Relaxed structures: P63/mmc Al5C3N(0001) on P-4m2 AlInP2(112) [zincblende (110)]

10 cells of Al5C3N(0001) on 2 of AlInP2(112), with [1-100] along [1-10]; the film is strained by −1.7% and −3.4% in the plane and +1.2% along its normal. The learned potential PET-MAD placed the film on the substrate, for up to three pairs of terminations. DFT then relaxed up to 6 Å on each side of the interface, with the rest of the substrate held and the rest of the film rigid, and the same atoms of each slab alone.

The interface (118 Al, 60 C, 18 In, 20 N and 36 P atoms), relaxed in r2SCAN+rVV10:
252
Lattice="5.6563 0 0 0 16.0433 0 0 0 51.2" pbc="T T F"
P 4.181 5.844 6.648
P 4.181 13.866 6.648
P 3.98 2.04 6.81
P 3.98 10.062 6.81
In 5.264 7.989 7.327
In 5.264 16.011 7.327
Al 5.234 3.911 7.373
Al 5.234 11.933 7.373
P 1.394 3.85 8.849
In 2.826 5.938 8.823
P 1.394 11.872 8.849
In 2.826 13.959 8.823
Al 2.815 1.945 8.871
Al 2.815 9.967 8.871
P 1.422 0.022 9.041
P 1.422 8.043 9.041
P 4.225 1.855 10.824
P 4.225 9.877 10.824
In 5.631 3.963 10.967
P 4.2 6.053 10.994
Al 5.641 7.956 10.958
In 5.631 11.985 10.967
P 4.2 14.075 10.994
Al 5.641 15.978 10.958
P 1.414 7.875 12.848
P 1.414 15.897 12.848
In 2.828 1.949 12.938
Al 2.828 5.96 12.938
In 2.828 9.971 12.938
Al 2.828 13.982 12.938
P 1.414 4.045 13.029
P 1.414 12.067 13.029
Al 0 3.966 14.944
P 4.242 5.881 14.854
In 0 7.977 14.944
Al 0 11.988 14.944
P 4.242 13.903 14.854
In 0 15.998 14.944
P 4.242 2.051 15.034
P 4.242 10.073 15.034
Al 2.828 1.972 16.949
P 1.414 3.887 16.859
In 2.828 5.983 16.949
Al 2.828 9.993 16.949
P 1.414 11.908 16.859
In 2.828 14.004 16.949
P 1.414 0.057 17.039
P 1.414 8.079 17.039
Al 5.652 0.012 18.914
P 4.225 1.913 18.871
P 4.208 9.873 18.872
In 5.628 11.96 18.909
In 0.025 3.979 19.026
P 4.223 6.064 19.048
Al 5.643 7.974 18.983
P 4.295 14.102 18.996
P 1.54 15.979 20.736
P 1.512 12.097 20.936
Al 2.855 14.039 20.869
In 2.869 2.099 21.028
Al 2.776 5.959 20.95
P 1.324 7.859 20.99
In 2.797 9.903 20.99
P 1.342 4.096 21.223
Al 5.39 12.073 22.386
In 5.481 15.97 22.502
P 3.959 5.844 22.934
P 4.104 13.937 22.856
P 4.367 2.042 23.041
P 4.287 10.174 22.993
In 5.445 7.895 23.086
Al 5.545 4.141 23.237
C 0.098 4.458 25.337
Al 3.757 4.574 25.331
Al 3.873 1.341 25.369
Al 3.851 10.898 25.376
Al 3.852 14.121 25.376
Al 1.117 2.801 25.548
Al 1.11 6.099 25.479
C 0.078 7.714 25.623
Al 3.78 7.689 25.577
Al 1.074 9.387 25.6
Al 1.065 12.54 25.612
Al 1.074 15.728 25.638
C 0.066 10.942 25.85
C 2.93 12.507 25.837
C 0.078 14.136 25.835
C 2.948 15.761 25.809
C 0.082 1.283 25.883
C 2.948 2.954 25.878
C 2.915 9.307 25.9
C 2.898 6.103 26.002
Al 0.067 4.46 27.677
Al 0.094 7.723 27.708
Al 2.954 12.529 27.739
Al 2.969 15.734 27.723
Al 0.076 1.272 27.784
Al 2.951 2.896 27.766
Al 2.939 9.346 27.791
Al 0.065 10.953 27.768
Al 0.075 14.132 27.758
Al 2.926 6.09 27.856
C 1.015 2.918 28.736
C 0.993 6.091 28.704
C 1.017 9.302 28.747
C 3.861 1.298 28.788
C 3.893 4.496 28.764
C 3.885 7.713 28.769
C 3.862 10.922 28.796
C 1.027 12.527 28.779
C 3.863 14.132 28.777
C 1.033 15.733 28.779
Al 1.98 1.264 29.759
Al 4.801 2.899 29.773
Al 1.929 4.473 29.759
Al 4.823 6.101 29.767
Al 1.952 7.74 29.76
Al 4.807 9.316 29.773
Al 1.968 10.951 29.765
Al 4.797 12.536 29.776
Al 1.969 14.134 29.759
Al 4.796 15.724 29.775
C 1.974 1.294 31.683
C 4.802 2.898 31.683
C 1.974 4.503 31.683
C 4.802 6.107 31.683
C 1.974 7.711 31.683
C 4.802 9.316 31.683
C 1.974 10.92 31.683
C 4.802 12.524 31.683
C 1.974 14.129 31.683
C 4.802 15.733 31.683
Al 3.845 1.294 31.993
Al 1.017 2.898 31.993
Al 3.845 4.503 31.993
Al 1.017 6.107 31.993
Al 3.845 7.711 31.993
Al 1.017 9.316 31.993
Al 3.845 10.92 31.993
Al 1.017 12.524 31.993
Al 3.845 14.129 31.993
Al 1.017 15.733 31.993
Al 1.973 1.294 34.015
N 3.844 1.294 34.016
N 1.016 2.898 34.016
Al 4.801 2.899 34.015
Al 1.973 4.503 34.015
N 3.844 4.503 34.016
N 1.016 6.107 34.016
Al 4.801 6.107 34.015
Al 1.973 7.712 34.015
N 3.844 7.711 34.016
N 1.016 9.316 34.016
Al 4.801 9.316 34.015
Al 1.973 10.92 34.015
N 3.844 10.92 34.016
N 1.016 12.524 34.016
Al 4.801 12.525 34.015
Al 1.973 14.129 34.015
N 3.844 14.129 34.016
N 1.016 15.733 34.016
Al 4.801 15.733 34.015
Al 3.845 1.294 36.038
Al 1.017 2.898 36.038
Al 3.845 4.502 36.038
Al 1.017 6.107 36.038
Al 3.845 7.711 36.038
Al 1.017 9.315 36.038
Al 3.845 10.92 36.038
Al 1.017 12.524 36.038
Al 3.845 14.128 36.038
Al 1.017 15.733 36.038
C 1.974 1.294 36.351
C 4.802 2.898 36.351
C 1.974 4.502 36.351
C 4.802 6.106 36.351
C 1.974 7.711 36.351
C 4.802 9.315 36.351
C 1.974 10.919 36.351
C 4.802 12.524 36.351
C 1.974 14.128 36.351
C 4.802 15.732 36.351
Al 1.964 1.294 38.267
Al 4.793 2.899 38.267
Al 1.964 4.503 38.267
Al 4.793 6.107 38.267
Al 1.964 7.712 38.267
Al 4.793 9.316 38.267
Al 1.964 10.92 38.267
Al 4.793 12.525 38.267
Al 1.964 14.129 38.267
Al 4.793 15.733 38.267
C 3.855 1.294 39.268
C 1.027 2.898 39.268
C 3.855 4.503 39.268
C 1.027 6.107 39.268
C 3.855 7.711 39.268
C 1.027 9.316 39.268
C 3.855 10.92 39.268
C 1.027 12.524 39.268
C 3.855 14.129 39.268
C 1.027 15.733 39.268
Al 0.09 1.294 40.267
Al 2.918 2.898 40.267
Al 0.09 4.503 40.267
Al 2.918 6.107 40.267
Al 0.09 7.711 40.267
Al 2.918 9.316 40.267
Al 0.09 10.92 40.267
Al 2.918 12.524 40.267
Al 0.09 14.129 40.267
Al 2.918 15.733 40.267
C 0.084 1.291 42.174
C 2.912 2.895 42.174
C 0.084 4.5 42.174
C 2.912 6.104 42.174
C 0.084 7.708 42.174
C 2.912 9.313 42.174
C 0.084 10.917 42.174
C 2.912 12.521 42.174
C 0.084 14.126 42.174
C 2.912 15.73 42.174
Al 3.87 1.291 42.511
Al 1.042 2.895 42.511
Al 3.87 4.5 42.511
Al 1.042 6.104 42.511
Al 3.87 7.708 42.511
Al 1.042 9.313 42.511
Al 3.87 10.917 42.511
Al 1.042 12.521 42.511
Al 3.87 14.126 42.511
Al 1.042 15.73 42.511
Al 0.088 1.291 44.432
Al 2.916 2.895 44.432
Al 0.088 4.499 44.432
Al 2.916 6.104 44.432
Al 0.088 7.708 44.432
Al 2.916 9.312 44.432
Al 0.088 10.917 44.432
Al 2.916 12.521 44.432
Al 0.088 14.125 44.432
Al 2.916 15.73 44.432
N 3.871 1.291 44.57
N 1.043 2.895 44.57
N 3.871 4.5 44.57
N 1.043 6.104 44.57
N 3.871 7.708 44.57
N 1.043 9.312 44.57
N 3.871 10.917 44.57
N 1.043 12.521 44.57
N 3.871 14.126 44.57
N 1.043 15.73 44.57

The strained slab of P63/mmc Al5C3N(0001) alone (100 Al, 60 C and 20 N atoms), relaxed in r2SCAN+rVV10:
180
Lattice="5.6563 0 0 0 16.0433 0 0 0 33.6" pbc="T T F"
Al 3.866 1.297 7.305
Al 1.038 2.901 7.305
Al 3.866 4.505 7.305
Al 1.038 6.11 7.305
Al 3.866 7.715 7.305
Al 1.038 9.318 7.305
Al 3.867 10.923 7.305
Al 1.038 12.527 7.305
Al 3.866 14.131 7.305
Al 1.038 15.736 7.305
C 0.082 1.297 7.569
C 2.91 2.901 7.569
C 0.081 4.506 7.569
C 2.91 6.11 7.569
C 0.081 7.713 7.569
C 2.909 9.319 7.569
C 0.082 10.923 7.569
C 2.91 12.527 7.569
C 0.081 14.132 7.569
C 2.91 15.736 7.569
Al 0.091 1.297 9.502
Al 2.919 2.901 9.502
Al 0.091 4.506 9.502
Al 2.919 6.11 9.502
Al 0.091 7.714 9.502
Al 2.919 9.319 9.502
Al 0.091 10.923 9.502
Al 2.919 12.527 9.502
Al 0.091 14.132 9.502
Al 2.919 15.736 9.502
C 3.856 1.297 10.509
C 1.028 2.902 10.509
C 3.856 4.506 10.509
C 1.028 6.11 10.508
C 3.856 7.715 10.509
C 1.028 9.319 10.509
C 3.856 10.923 10.509
C 1.028 12.527 10.509
C 3.856 14.132 10.509
C 1.028 15.736 10.509
Al 1.964 1.297 11.511
Al 4.793 2.901 11.511
Al 1.964 4.506 11.511
Al 4.792 6.11 11.511
Al 1.964 7.715 11.511
Al 4.792 9.319 11.511
Al 1.964 10.923 11.511
Al 4.792 12.528 11.511
Al 1.964 14.132 11.511
Al 4.792 15.736 11.511
C 1.97 1.298 13.427
C 4.799 2.903 13.427
C 1.97 4.507 13.427
C 4.799 6.111 13.427
C 1.97 7.716 13.427
C 4.799 9.32 13.427
C 1.97 10.924 13.427
C 4.799 12.529 13.427
C 1.97 14.133 13.427
C 4.799 15.737 13.427
Al 3.841 1.298 13.736
Al 1.013 2.903 13.736
Al 3.841 4.507 13.736
Al 1.013 6.111 13.736
Al 3.841 7.716 13.736
Al 1.013 9.32 13.736
Al 3.841 10.924 13.736
Al 1.013 12.529 13.736
Al 3.841 14.133 13.736
Al 1.013 15.737 13.736
Al 1.969 1.299 15.759
N 3.84 1.298 15.76
N 1.012 2.903 15.76
Al 4.797 2.903 15.759
Al 1.969 4.507 15.759
N 3.84 4.507 15.76
N 1.012 6.111 15.76
Al 4.797 6.112 15.759
Al 1.969 7.716 15.759
N 3.84 7.716 15.76
N 1.012 9.32 15.76
Al 4.797 9.32 15.759
Al 1.969 10.925 15.759
N 3.84 10.924 15.76
N 1.012 12.529 15.76
Al 4.797 12.529 15.759
Al 1.969 14.133 15.759
N 3.84 14.133 15.76
N 1.012 15.737 15.76
Al 4.797 15.738 15.759
Al 3.841 1.298 17.782
Al 1.013 2.902 17.782
Al 3.841 4.507 17.782
Al 1.013 6.111 17.782
Al 3.841 7.715 17.782
Al 1.013 9.32 17.782
Al 3.841 10.924 17.782
Al 1.013 12.528 17.782
Al 3.841 14.133 17.782
Al 1.013 15.737 17.782
C 1.971 1.298 18.095
C 4.799 2.902 18.095
C 1.971 4.506 18.095
C 4.799 6.111 18.095
C 1.971 7.715 18.095
C 4.799 9.319 18.095
C 1.971 10.924 18.095
C 4.799 12.528 18.095
C 1.971 14.133 18.095
C 4.799 15.737 18.095
Al 1.961 1.299 20.011
Al 4.789 2.903 20.011
Al 1.961 4.507 20.011
Al 4.789 6.112 20.011
Al 1.961 7.716 20.011
Al 4.789 9.32 20.011
Al 1.961 10.925 20.011
Al 4.789 12.529 20.011
Al 1.961 14.133 20.011
Al 4.789 15.738 20.011
C 3.851 1.298 21.012
C 1.023 2.903 21.012
C 3.851 4.507 21.012
C 1.023 6.111 21.012
C 3.851 7.716 21.012
C 1.023 9.32 21.012
C 3.851 10.924 21.012
C 1.023 12.529 21.012
C 3.851 14.133 21.012
C 1.023 15.737 21.012
Al 0.086 1.298 22.011
Al 2.914 2.903 22.011
Al 0.086 4.507 22.011
Al 2.914 6.111 22.011
Al 0.086 7.716 22.011
Al 2.914 9.32 22.011
Al 0.086 10.924 22.011
Al 2.914 12.529 22.011
Al 0.086 14.133 22.011
Al 2.914 15.737 22.011
C 0.081 1.295 23.918
C 2.909 2.9 23.918
C 0.081 4.504 23.918
C 2.909 6.108 23.918
C 0.081 7.713 23.918
C 2.909 9.317 23.918
C 0.081 10.921 23.918
C 2.909 12.526 23.918
C 0.081 14.13 23.918
C 2.909 15.734 23.918
Al 3.867 1.295 24.255
Al 1.039 2.9 24.255
Al 3.867 4.504 24.255
Al 1.039 6.108 24.255
Al 3.867 7.713 24.255
Al 1.039 9.317 24.255
Al 3.867 10.921 24.255
Al 1.039 12.526 24.255
Al 3.867 14.13 24.255
Al 1.039 15.734 24.255
Al 0.084 1.295 26.176
Al 2.913 2.899 26.176
Al 0.084 4.504 26.176
Al 2.913 6.108 26.176
Al 0.084 7.712 26.176
Al 2.913 9.317 26.176
Al 0.084 10.921 26.176
Al 2.913 12.525 26.176
Al 0.084 14.13 26.176
Al 2.913 15.734 26.176
N 3.867 1.295 26.313
N 1.039 2.899 26.313
N 3.867 4.504 26.313
N 1.039 6.108 26.313
N 3.867 7.712 26.313
N 1.039 9.317 26.313
N 3.867 10.921 26.313
N 1.039 12.525 26.313
N 3.867 14.13 26.313
N 1.039 15.734 26.313

The interface (118 Al, 60 C, 18 In, 20 N and 36 P atoms), relaxed in r2SCAN+rVV10:
252
Lattice="5.6563 0 0 0 16.0433 0 0 0 51.2" pbc="T T F"
P 4.181 5.844 6.55
P 4.181 13.866 6.55
P 3.98 2.04 6.712
P 3.98 10.062 6.712
In 5.264 7.989 7.229
In 5.264 16.011 7.229
Al 5.234 3.911 7.275
Al 5.234 11.933 7.275
In 2.826 5.938 8.726
In 2.826 13.959 8.726
Al 2.815 1.945 8.773
P 1.394 3.85 8.751
Al 2.815 9.967 8.773
P 1.394 11.872 8.751
P 1.422 0.022 8.944
P 1.422 8.043 8.944
P 4.225 1.855 10.727
P 4.225 9.877 10.727
In 5.631 3.963 10.869
P 4.2 6.053 10.896
Al 5.641 7.956 10.86
In 5.631 11.985 10.869
P 4.2 14.075 10.896
Al 5.641 15.978 10.86
In 2.828 1.949 12.841
Al 2.828 5.96 12.841
P 1.414 7.875 12.751
In 2.828 9.971 12.841
Al 2.828 13.982 12.841
P 1.414 15.897 12.751
P 1.414 4.045 12.931
P 1.414 12.067 12.931
Al 0 3.966 14.846
P 4.242 5.881 14.756
In 0 7.977 14.846
Al 0 11.988 14.846
P 4.242 13.903 14.756
In 0 15.998 14.846
P 4.242 2.051 14.936
P 4.242 10.073 14.936
P 1.414 3.887 16.762
P 1.414 11.908 16.762
P 1.414 0.057 16.941
Al 2.828 1.972 16.851
In 2.828 5.983 16.851
P 1.414 8.079 16.941
Al 2.828 9.993 16.851
In 2.828 14.004 16.851
Al 5.645 0.007 18.815
P 4.219 1.911 18.787
P 4.214 9.869 18.78
In 5.635 11.952 18.812
In 0.033 3.976 18.939
P 4.225 6.053 18.943
Al 5.648 7.964 18.885
P 4.296 14.093 18.908
P 1.537 15.959 20.638
P 1.528 12.08 20.841
Al 2.861 14.025 20.785
In 2.833 2.097 20.93
Al 2.795 5.944 20.86
P 1.343 7.846 20.877
In 2.808 9.882 20.902
P 1.313 4.093 21.165
Al 5.415 12.054 22.293
In 5.498 15.949 22.412
P 4.12 13.907 22.781
P 3.919 5.856 22.858
In 5.442 7.815 22.948
P 4.339 10.13 22.893
P 4.324 1.988 22.953
Al 5.442 4.118 23.168
N 0.078 4.309 25.141
Al 3.845 1.184 25.222
Al 3.852 10.725 25.234
Al 3.861 13.963 25.312
N 0.064 7.553 25.404
N 2.928 15.604 25.54
N 0.068 1.127 25.611
N 2.888 9.143 25.639
N 0.069 10.762 25.616
N 2.925 12.335 25.561
N 0.093 13.967 25.576
N 2.881 2.756 25.663
Al 3.832 4.351 25.747
N 2.853 5.938 25.744
Al 1.017 2.731 25.799
Al 0.997 5.918 25.754
Al 3.814 7.538 25.776
Al 1.027 9.17 25.819
Al 1.053 12.362 25.806
Al 1.056 15.568 25.809
Al 5.653 1.097 27.63
Al 2.932 2.655 27.632
Al 2.934 9.236 27.64
Al 0.001 10.787 27.638
Al 2.978 12.359 27.589
Al 0.029 13.965 27.627
Al 2.982 15.575 27.586
Al 2.883 5.944 27.69
Al 0.05 7.571 27.791
C 1.057 12.363 27.945
C 1.059 15.57 27.94
C 1.021 2.722 27.96
Al 0.048 4.312 27.971
C 3.84 4.324 27.995
C 0.985 5.936 27.985
C 3.837 7.563 27.996
C 1.026 9.164 27.967
C 3.852 1.118 28.127
C 3.854 10.774 28.128
C 3.856 13.968 28.054
Al 1.039 2.661 29.917
Al 3.805 4.311 29.939
Al 3.832 7.579 29.927
Al 1.029 9.201 29.909
Al 1.041 12.373 29.875
Al 3.849 13.961 29.93
Al 1.042 15.545 29.873
Al 3.853 1.095 29.975
Al 1.02 5.962 29.956
Al 3.851 10.784 29.976
C 0.085 1.127 30.933
C 2.913 2.732 30.933
C 0.085 4.336 30.933
C 2.913 5.941 30.933
C 0.085 7.545 30.933
C 2.913 9.149 30.933
C 0.085 10.754 30.933
C 2.913 12.358 30.933
C 0.085 13.962 30.933
C 2.913 15.566 30.933
Al 1.975 1.127 31.933
Al 4.803 2.732 31.933
Al 1.975 4.336 31.933
Al 4.803 5.941 31.933
Al 1.975 7.545 31.933
Al 4.803 9.149 31.933
Al 1.975 10.754 31.933
Al 4.803 12.358 31.933
Al 1.975 13.962 31.933
Al 4.803 15.566 31.933
C 1.968 1.129 33.85
C 4.796 2.733 33.85
C 1.968 4.338 33.85
C 4.796 5.942 33.85
C 1.968 7.546 33.85
C 4.796 9.151 33.85
C 1.968 10.755 33.85
C 4.796 12.359 33.85
C 1.968 13.964 33.85
C 4.796 15.568 33.85
Al 0.097 1.129 34.16
Al 2.925 2.733 34.16
Al 0.097 4.338 34.16
Al 2.925 5.942 34.16
Al 0.097 7.546 34.16
Al 2.925 9.151 34.16
Al 0.097 10.755 34.16
Al 2.925 12.36 34.16
Al 0.097 13.964 34.16
Al 2.925 15.568 34.16
N 0.099 1.128 36.184
Al 1.97 1.128 36.182
N 2.927 2.733 36.184
Al 4.798 2.732 36.182
N 0.099 4.337 36.184
Al 1.97 4.337 36.182
N 2.927 5.941 36.184
Al 4.798 5.941 36.182
N 0.099 7.546 36.184
Al 1.97 7.545 36.182
N 2.927 9.15 36.184
Al 4.798 9.149 36.182
N 0.099 10.754 36.184
Al 1.97 10.754 36.182
N 2.927 12.359 36.184
Al 4.798 12.358 36.182
N 0.099 13.963 36.184
Al 1.97 13.963 36.182
N 2.927 15.567 36.184
Al 4.798 15.567 36.182
Al 0.098 1.128 38.208
Al 2.926 2.733 38.208
Al 0.098 4.337 38.208
Al 2.926 5.941 38.208
Al 0.098 7.546 38.208
Al 2.926 9.15 38.208
Al 0.098 10.754 38.208
Al 2.926 12.359 38.208
Al 0.098 13.963 38.208
Al 2.926 15.567 38.208
C 1.969 1.128 38.519
C 4.797 2.733 38.519
C 1.969 4.337 38.519
C 4.797 5.941 38.519
C 1.969 7.546 38.519
C 4.797 9.15 38.519
C 1.969 10.754 38.519
C 4.797 12.358 38.519
C 1.969 13.963 38.519
C 4.797 15.567 38.519
Al 1.975 1.124 40.431
Al 4.803 2.728 40.431
Al 1.975 4.333 40.431
Al 4.803 5.937 40.431
Al 1.975 7.541 40.431
Al 4.803 9.146 40.431
Al 1.975 10.75 40.431
Al 4.803 12.354 40.431
Al 1.975 13.959 40.431
Al 4.803 15.563 40.431
C 0.084 1.125 41.42
C 2.912 2.729 41.42
C 0.084 4.333 41.42
C 2.912 5.938 41.42
C 0.084 7.542 41.42
C 2.912 9.146 41.42
C 0.084 10.751 41.42
C 2.912 12.355 41.42
C 0.084 13.959 41.42
C 2.912 15.564 41.42
Al 3.847 1.125 42.439
Al 1.018 2.729 42.439
Al 3.847 4.334 42.439
Al 1.018 5.938 42.439
Al 3.847 7.543 42.439
Al 1.018 9.147 42.439
Al 3.847 10.751 42.439
Al 1.018 12.355 42.439
Al 3.847 13.96 42.439
Al 1.018 15.564 42.439
C 3.86 1.125 44.374
C 1.032 2.729 44.374
C 3.86 4.333 44.374
C 1.032 5.938 44.374
C 3.86 7.542 44.374
C 1.032 9.146 44.374
C 3.86 10.751 44.374
C 1.032 12.355 44.374
C 3.86 13.959 44.374
C 1.032 15.564 44.374
Al 0.074 1.125 44.656
Al 2.903 2.729 44.656
Al 0.074 4.334 44.656
Al 2.903 5.938 44.656
Al 0.074 7.542 44.656
Al 2.903 9.147 44.656
Al 0.074 10.751 44.656
Al 2.903 12.355 44.656
Al 0.074 13.96 44.656
Al 2.903 15.564 44.656

The strained slab of P63/mmc Al5C3N(0001) alone (100 Al, 60 C and 20 N atoms), relaxed in r2SCAN+rVV10:
180
Lattice="5.6563 0 0 0 16.0433 0 0 0 33.6" pbc="T T F"
N 0.068 1.119 7.286
N 2.896 2.724 7.286
N 0.068 4.328 7.286
N 2.896 5.932 7.286
N 0.068 7.537 7.286
N 2.896 9.141 7.286
N 0.068 10.745 7.286
N 2.896 12.35 7.286
N 0.068 13.954 7.286
N 2.896 15.558 7.286
Al 3.851 1.119 7.421
Al 1.024 2.724 7.421
Al 3.852 4.328 7.421
Al 1.023 5.932 7.421
Al 3.852 7.536 7.421
Al 1.024 9.141 7.421
Al 3.851 10.745 7.421
Al 1.023 12.349 7.421
Al 3.852 13.954 7.421
Al 1.023 15.558 7.421
Al 0.068 1.119 9.341
Al 2.897 2.724 9.341
Al 0.068 4.328 9.341
Al 2.897 5.932 9.341
Al 0.068 7.537 9.341
Al 2.897 9.141 9.341
Al 0.069 10.745 9.341
Al 2.897 12.35 9.341
Al 0.068 13.954 9.341
Al 2.897 15.558 9.341
C 3.854 1.119 9.673
C 1.026 2.724 9.673
C 3.854 4.328 9.673
C 1.026 5.932 9.673
C 3.854 7.537 9.673
C 1.026 9.141 9.673
C 3.854 10.745 9.673
C 1.026 12.35 9.673
C 3.854 13.954 9.673
C 1.026 15.558 9.673
Al 3.848 1.12 11.586
Al 1.02 2.725 11.586
Al 3.848 4.329 11.586
Al 1.02 5.933 11.586
Al 3.848 7.537 11.586
Al 1.02 9.142 11.586
Al 3.848 10.746 11.586
Al 1.02 12.351 11.586
Al 3.848 13.955 11.586
Al 1.02 15.559 11.586
C 0.084 1.121 12.588
C 2.912 2.725 12.588
C 0.084 4.329 12.588
C 2.912 5.934 12.588
C 0.084 7.538 12.588
C 2.912 9.142 12.588
C 0.084 10.746 12.588
C 2.912 12.351 12.588
C 0.084 13.955 12.588
C 2.912 15.559 12.588
Al 1.974 1.121 13.588
Al 4.802 2.725 13.588
Al 1.974 4.329 13.588
Al 4.802 5.934 13.588
Al 1.974 7.538 13.588
Al 4.802 9.142 13.588
Al 1.974 10.746 13.588
Al 4.802 12.351 13.588
Al 1.974 13.955 13.588
Al 4.802 15.559 13.588
C 1.967 1.122 15.505
C 4.795 2.726 15.505
C 1.967 4.331 15.505
C 4.795 5.935 15.505
C 1.967 7.539 15.505
C 4.795 9.144 15.505
C 1.967 10.748 15.505
C 4.795 12.352 15.505
C 1.967 13.957 15.505
C 4.795 15.561 15.505
Al 0.096 1.122 15.816
Al 2.924 2.727 15.816
Al 0.096 4.331 15.816
Al 2.924 5.935 15.816
Al 0.096 7.54 15.816
Al 2.924 9.144 15.816
Al 0.096 10.748 15.816
Al 2.924 12.352 15.816
Al 0.096 13.957 15.816
Al 2.924 15.561 15.816
N 0.098 1.121 17.839
Al 1.969 1.121 17.837
N 2.926 2.726 17.839
Al 4.797 2.725 17.837
N 0.098 4.33 17.839
Al 1.969 4.33 17.837
N 2.926 5.934 17.839
Al 4.797 5.934 17.837
N 0.098 7.539 17.839
Al 1.969 7.538 17.837
N 2.926 9.143 17.839
Al 4.797 9.143 17.837
N 0.098 10.747 17.839
Al 1.969 10.747 17.837
N 2.926 12.352 17.839
Al 4.797 12.351 17.837
N 0.098 13.956 17.839
Al 1.969 13.956 17.837
N 2.926 15.56 17.839
Al 4.797 15.56 17.837
Al 0.097 1.121 19.863
Al 2.925 2.726 19.863
Al 0.097 4.33 19.863
Al 2.925 5.934 19.863
Al 0.097 7.539 19.863
Al 2.925 9.143 19.863
Al 0.097 10.747 19.863
Al 2.925 12.352 19.863
Al 0.097 13.956 19.863
Al 2.925 15.56 19.863
C 1.968 1.121 20.174
C 4.796 2.726 20.174
C 1.968 4.33 20.174
C 4.796 5.934 20.174
C 1.968 7.539 20.174
C 4.796 9.143 20.174
C 1.968 10.747 20.174
C 4.796 12.351 20.174
C 1.968 13.956 20.174
C 4.796 15.56 20.174
Al 1.974 1.117 22.086
Al 4.802 2.721 22.086
Al 1.974 4.326 22.086
Al 4.802 5.93 22.086
Al 1.974 7.534 22.086
Al 4.802 9.139 22.086
Al 1.974 10.743 22.086
Al 4.802 12.347 22.086
Al 1.974 13.952 22.086
Al 4.802 15.556 22.086
C 0.083 1.118 23.076
C 2.911 2.722 23.076
C 0.083 4.326 23.076
C 2.911 5.931 23.076
C 0.083 7.535 23.076
C 2.911 9.139 23.076
C 0.083 10.744 23.076
C 2.911 12.348 23.076
C 0.083 13.952 23.076
C 2.911 15.557 23.076
Al 3.846 1.118 24.094
Al 1.018 2.723 24.094
Al 3.846 4.327 24.094
Al 1.018 5.931 24.094
Al 3.846 7.535 24.094
Al 1.018 9.14 24.094
Al 3.846 10.744 24.094
Al 1.018 12.348 24.094
Al 3.846 13.953 24.094
Al 1.018 15.557 24.094
C 3.859 1.118 26.029
C 1.031 2.722 26.029
C 3.859 4.327 26.029
C 1.031 5.931 26.029
C 3.859 7.535 26.029
C 1.031 9.139 26.029
C 3.859 10.744 26.029
C 1.031 12.348 26.029
C 3.859 13.952 26.029
C 1.031 15.557 26.029
Al 0.073 1.118 26.311
Al 2.902 2.722 26.311
Al 0.073 4.327 26.311
Al 2.902 5.931 26.311
Al 0.073 7.535 26.311
Al 2.902 9.14 26.311
Al 0.073 10.744 26.311
Al 2.902 12.348 26.311
Al 0.073 13.953 26.311
Al 2.902 15.557 26.311
